Relaxed structures: In0.3125Al0.6875As0.1875P0.8125/GaAs on GaAs(110)

Each layer is strained to the substrate's lattice, and an alloy is one quasirandom cell.

A superlattice of the two layers (Al22As38Ga32In10P26), relaxed in r2SCAN:
128
Lattice="7.9917 0 0 0 11.302 0 0 0 31.8676" pbc="T T T"
P 5.993 4.222 0.997
P 2 4.253 0.981
Al 4.009 5.56 1
Al 7.979 5.56 1.015
P 2.097 9.893 0.955
Al 4.01 11.288 1.026
In 7.971 11.283 1.003
P 5.891 9.813 1.051
P 3.99 1.506 2.869
Al 2.008 2.88 2.92
P 4.091 6.888 2.948
Al 5.981 8.302 2.888
P 0.006 1.592 2.958
Al 5.984 2.863 2.966
P 7.895 6.91 2.951
In 2.007 8.34 2.956
P 1.994 4.328 4.817
In 7.984 0.011 4.931
Al 4.025 5.576 4.914
As 6.01 9.638 4.915
In 3.992 11.258 4.893
P 5.997 4.218 4.958
Al 7.961 5.626 4.953
P 1.974 9.764 5.04
In 1.987 2.901 6.926
Al 6.02 2.898 6.948
As 3.983 6.972 6.943
As 4.108 1.406 7.03
P 7.89 1.499 6.951
P 0.009 6.993 6.96
Al 1.97 8.405 6.962
Al 6.019 8.353 6.992
P 2.081 9.854 8.844
P 6.009 4.231 8.918
Al 7.973 5.607 8.92
P 5.906 9.747 8.934
P 1.99 4.331 9.013
Al 4.02 5.564 8.955
Al 4.02 11.229 8.961
In 7.961 11.27 8.953
P 3.991 1.482 10.789
Al 5.985 8.31 10.823
P 0.008 1.573 10.919
Al 5.988 2.849 10.876
Al 2.008 2.867 10.869
P 4.1 6.896 10.9
P 7.892 6.925 10.876
In 2.008 8.345 10.889
P 1.994 4.31 12.764
As 6.009 9.663 12.83
In 3.992 11.276 12.845
In 7.986 0.021 12.919
P 6.004 4.193 12.876
Al 4.029 5.562 12.857
Al 7.963 5.605 12.859
P 1.978 9.78 12.965
P 0.009 6.999 14.839
In 1.959 2.895 14.872
Al 6.038 2.874 14.871
As 3.986 7.014 14.854
Al 1.95 8.407 14.868
Al 6.041 8.361 14.884
As 4.092 1.438 14.971
P 7.894 1.441 14.997
As 1.976 9.887 16.845
Ga 7.974 0.028 16.885
As 6.009 4.287 16.878
Ga 4.01 5.695 16.913
Ga 7.981 5.74 16.871
As 6.01 9.856 16.855
Ga 4.006 11.271 16.903
As 1.986 4.358 17.007
As 3.998 1.427 18.882
As 7.989 1.432 18.889
Ga 1.995 2.847 18.919
Ga 5.997 2.855 18.872
As 4.002 7.121 18.898
As 7.985 7.119 18.893
Ga 1.994 8.525 18.885
Ga 5.998 8.528 18.909
Ga 0.001 0.036 20.893
Ga 3.995 0.045 20.9
As 2.001 4.265 20.912
As 5.991 4.267 20.878
Ga 0.001 5.679 20.879
Ga 3.995 5.687 20.883
As 2 9.929 20.89
As 5.992 9.936 20.905
As 0.001 1.455 22.883
As 3.995 1.452 22.901
Ga 1.999 2.865 22.916
Ga 5.993 2.865 22.888
As -0.001 7.092 22.886
As 3.996 7.095 22.887
Ga 1.998 8.508 22.885
Ga 5.994 8.509 22.895
Ga 3.998 0.034 24.894
Ga 7.99 0.035 24.87
As 1.998 4.277 24.911
As 5.993 4.272 24.895
Ga 3.997 5.688 24.89
Ga 7.99 5.688 24.897
As 1.997 9.924 24.885
As 5.995 9.921 24.9
As -0.001 1.444 26.863
As 3.997 1.445 26.897
Ga 1.997 2.86 26.909
Ga 5.995 2.862 26.902
As 0 7.101 26.9
As 3.995 7.111 26.882
Ga 1.995 8.518 26.89
Ga 5.996 8.516 26.909
Ga 0 0.033 28.851
Ga 3.996 0.034 28.896
As 2.004 4.286 28.9
As 5.988 4.293 28.895
Ga 0.002 5.705 28.913
Ga 3.994 5.703 28.874
As 1.998 9.915 28.9
As 5.994 9.916 28.923
As 7.988 1.515 30.78
As 4.004 1.43 30.903
Ga 2.018 2.883 30.908
Ga 5.977 2.887 30.901
As -0.001 7.09 30.946
As 3.996 7.056 30.91
Ga 2.016 8.505 30.91
Ga 5.975 8.504 30.937
